Relaxed surfaces of MnLiAl2 (P4/mmm)

Miller indices refer to the conventional cell with roughly a = 3.0 Å, c = 6.2 Å. A slab's termination, or an adsorbate's site, needn't be the most stable one. Unless it was free, the lattice is the bulk crystal's, which may come from another functional.

A (001) slab with H added as an adsorbate (20 Al, 1 H, 10 Li and 10 Mn atoms, net moment 0.9 μB), relaxed in r2SCAN with the first 20 atoms held:
41
Lattice="2.9177 5.8353 0 -5.8353 2.9177 0 0 0 26.1001" pbc="T T F"
Al -1.459 1.459 5.941
Al -4.377 4.377 5.941
Al -1.459 4.377 5.941
Al 1.459 4.377 5.941
Al -1.459 7.294 5.941
Mn 0 0 7.507
Mn -2.918 2.918 7.507
Mn 0 2.918 7.507
Mn -2.918 5.835 7.507
Mn 0 5.835 7.507
Al -1.459 1.459 9.106
Al -4.377 4.377 9.106
Al -1.459 4.377 9.106
Al 1.459 4.377 9.106
Al -1.459 7.294 9.106
Li 0 0 10.902
Li -2.918 2.918 10.902
Li 0 2.918 10.902
Li -2.918 5.835 10.902
Li 0 5.835 10.902
Al -1.454 1.46 12.719
Al -4.377 4.377 12.729
Al -1.464 4.375 12.719
Al 1.46 4.372 12.719
Al -1.46 7.299 12.719
Mn -2.909 2.921 14.328
Mn -0.009 2.915 14.328
Mn -2.921 5.844 14.328
Mn 0 5.835 14.294
Mn -2.915 8.744 14.328
Al -4.377 4.377 15.903
Al -1.491 1.441 15.986
Al -1.427 4.394 15.986
Al 1.441 4.409 15.986
Al -1.441 7.262 15.986
H -4.377 4.377 17.731
Li -5.802 2.922 17.819
Li 0.005 2.884 17.819
Li -2.922 2.951 17.819
Li -2.951 5.831 17.819
Li 0 5.835 17.915

A (001) slab with H added as an adsorbate (20 Al, 1 H, 10 Li and 10 Mn atoms, net moment 0.4 μB), relaxed in r2SCAN with the first 20 atoms held:
41
Lattice="2.9177 5.8353 0 -5.8353 2.9177 0 0 0 26.1001" pbc="T T F"
Li 0 0 5.732
Li -2.918 2.918 5.732
Li 0 2.918 5.732
Li -2.918 5.835 5.732
Li 0 5.835 5.732
Al -1.459 1.459 7.596
Al -4.377 4.377 7.596
Al -1.459 4.377 7.596
Al 1.459 4.377 7.596
Al -1.459 7.294 7.596
Mn 0 0 9.294
Mn -2.918 2.918 9.294
Mn 0 2.918 9.294
Mn -2.918 5.835 9.294
Mn 0 5.835 9.294
Al -1.459 1.459 10.902
Al -4.377 4.377 10.902
Al -1.459 4.377 10.902
Al 1.459 4.377 10.902
Al -1.459 7.294 10.902
Li -2.914 2.906 12.718
Li -0.003 2.929 12.718
Li -2.906 5.839 12.718
Li 2.906 5.832 12.718
Li 0 5.835 12.759
Al -4.376 4.377 14.463
Al -1.462 1.489 14.563
Al -1.455 4.346 14.563
Al 1.489 4.38 14.563
Al -1.489 7.291 14.563
Mn 0 5.835 16.085
Mn 0.07 2.869 16.158
Mn -5.787 2.988 16.158
Mn -2.988 2.966 16.158
Mn -2.966 5.766 16.158
Al -1.506 1.479 17.637
Al -1.412 4.356 17.638
Al 1.479 4.424 17.638
Al -1.479 7.247 17.637
Al -4.376 4.377 17.947
H -4.377 4.376 19.545

A (001) slab (20 Al, 10 Li and 10 Mn atoms, net moment 0.7 μB), relaxed in r2SCAN with the first 20 atoms held:
40
Lattice="2.9177 5.8353 0 -5.8353 2.9177 0 0 0 26.1001" pbc="T T F"
Li 0 0 5.732
Li -2.918 2.918 5.732
Li 0 2.918 5.732
Li -2.918 5.835 5.732
Li 0 5.835 5.732
Al -1.459 1.459 7.596
Al -4.377 4.377 7.596
Al -1.459 4.377 7.596
Al 1.459 4.377 7.596
Al -1.459 7.294 7.596
Mn 0 0 9.294
Mn -2.918 2.918 9.294
Mn 0 2.918 9.294
Mn -2.918 5.835 9.294
Mn 0 5.835 9.294
Al -1.459 1.459 10.902
Al -4.377 4.377 10.902
Al -1.459 4.377 10.902
Al 1.459 4.377 10.902
Al -1.459 7.294 10.902
Li 0 0.001 12.73
Li -2.919 2.918 12.73
Li 0.001 2.918 12.73
Li -2.918 5.834 12.73
Li 0 5.835 12.729
Al -1.458 1.459 14.552
Al -4.377 4.377 14.554
Al -1.459 4.377 14.552
Al 1.459 4.376 14.552
Al -1.459 7.295 14.552
Mn -2.917 2.917 16.159
Mn -0.001 2.918 16.159
Mn -2.917 5.836 16.159
Mn 0 5.835 16.159
Mn 2.917 5.835 16.159
Al -1.459 1.459 17.744
Al -4.376 4.377 17.744
Al -1.459 4.377 17.744
Al 1.459 4.377 17.744
Al -1.459 7.294 17.744

A (001) slab with N added as an adsorbate (20 Al, 10 Li, 10 Mn and 1 N atoms, net moment 0.4 μB), relaxed in r2SCAN with the first 20 atoms held:
41
Lattice="2.9177 5.8353 0 -5.8353 2.9177 0 0 0 26.1001" pbc="T T F"
Al -1.459 1.459 5.941
Al -4.377 4.377 5.941
Al -1.459 4.377 5.941
Al 1.459 4.377 5.941
Al -1.459 7.294 5.941
Mn 0 0 7.507
Mn -2.918 2.918 7.507
Mn 0 2.918 7.507
Mn -2.918 5.835 7.507
Mn 0 5.835 7.507
Al -1.459 1.459 9.106
Al -4.377 4.377 9.106
Al -1.459 4.377 9.106
Al 1.459 4.377 9.106
Al -1.459 7.294 9.106
Li 0 0 10.902
Li -2.918 2.918 10.902
Li 0 2.918 10.902
Li -2.918 5.835 10.902
Li 0 5.835 10.902
Al -1.459 1.459 12.674
Al -4.374 4.362 12.715
Al -1.444 4.379 12.715
Al 1.444 4.374 12.715
Al -1.461 7.309 12.715
Mn -0.034 0.027 14.333
Mn -2.884 2.89 14.333
Mn -0.027 2.884 14.333
Mn -2.918 5.835 14.262
Mn 0.027 5.869 14.333
Al 1.441 4.304 15.98
Al -4.304 4.359 15.98
Al -1.441 4.449 15.98
Al -1.532 7.312 15.98
Al -1.459 1.459 16.08
N -1.459 1.459 17.9
Li -2.918 5.835 17.854
Li -0.122 0.118 18.027
Li -2.796 2.8 18.027
Li -0.118 2.796 18.027
Li 0.118 5.957 18.027

A (001) slab with N added as an adsorbate (20 Al, 10 Li, 10 Mn and 1 N atoms, net moment 0.8 μB), relaxed in r2SCAN with the first 20 atoms held:
41
Lattice="2.9177 5.8353 0 -5.8353 2.9177 0 0 0 26.1001" pbc="T T F"
Li 0 0 5.732
Li -2.918 2.918 5.732
Li 0 2.918 5.732
Li -2.918 5.835 5.732
Li 0 5.835 5.732
Al -1.459 1.459 7.596
Al -4.377 4.377 7.596
Al -1.459 4.377 7.596
Al 1.459 4.377 7.596
Al -1.459 7.294 7.596
Mn 0 0 9.294
Mn -2.918 2.918 9.294
Mn 0 2.918 9.294
Mn -2.918 5.835 9.294
Mn 0 5.835 9.294
Al -1.459 1.459 10.902
Al -4.377 4.377 10.902
Al -1.459 4.377 10.902
Al 1.459 4.377 10.902
Al -1.459 7.294 10.902
Li 0.005 2.922 12.696
Li -2.922 5.84 12.696
Li 0.004 5.831 12.696
Li 2.913 5.831 12.696
Li -2.918 2.918 12.756
Al -1.443 1.418 14.486
Al -4.392 4.417 14.486
Al -1.418 4.393 14.486
Al -1.499 7.278 14.486
Al 1.459 4.376 14.557
Mn -2.917 2.918 15.882
Mn -0.031 0.058 16.168
Mn 0.031 2.86 16.168
Mn -0.058 5.805 16.168
Mn -2.86 5.866 16.168
Al -1.603 1.55 17.649
Al -1.55 4.232 17.649
Al -4.232 4.285 17.649
Al -1.368 7.439 17.649
Al 1.459 4.377 17.666
N -2.918 2.918 18.266

A (001) slab (20 Al, 10 Li and 10 Mn atoms, net moment 0.6 μB), relaxed in r2SCAN with the first 20 atoms held:
40
Lattice="2.9177 5.8353 0 -5.8353 2.9177 0 0 0 26.1001" pbc="T T F"
Al -1.459 1.459 5.941
Al -4.377 4.377 5.941
Al -1.459 4.377 5.941
Al 1.459 4.377 5.941
Al -1.459 7.294 5.941
Mn 0 0 7.507
Mn -2.918 2.918 7.507
Mn 0 2.918 7.507
Mn -2.918 5.835 7.507
Mn 0 5.835 7.507
Al -1.459 1.459 9.106
Al -4.377 4.377 9.106
Al -1.459 4.377 9.106
Al 1.459 4.377 9.106
Al -1.459 7.294 9.106
Li 0 0 10.902
Li -2.918 2.918 10.902
Li 0 2.918 10.902
Li -2.918 5.835 10.902
Li 0 5.835 10.902
Al -1.459 1.459 12.718
Al -4.376 4.376 12.722
Al -1.459 4.377 12.722
Al 1.459 4.376 12.722
Al -1.459 7.294 12.722
Mn -0.001 0.001 14.324
Mn -2.917 2.917 14.324
Mn -0.001 2.917 14.324
Mn -2.918 5.835 14.323
Mn 0.001 5.836 14.324
Al -1.459 1.459 16.021
Al -4.377 4.377 16.02
Al -1.459 4.376 16.02
Al 1.459 4.377 16.02
Al -1.459 7.294 16.02
Li -0.002 0.001 17.887
Li -2.916 2.917 17.887
Li -0.001 2.916 17.887
Li -2.918 5.835 17.887
Li 0.001 5.837 17.887
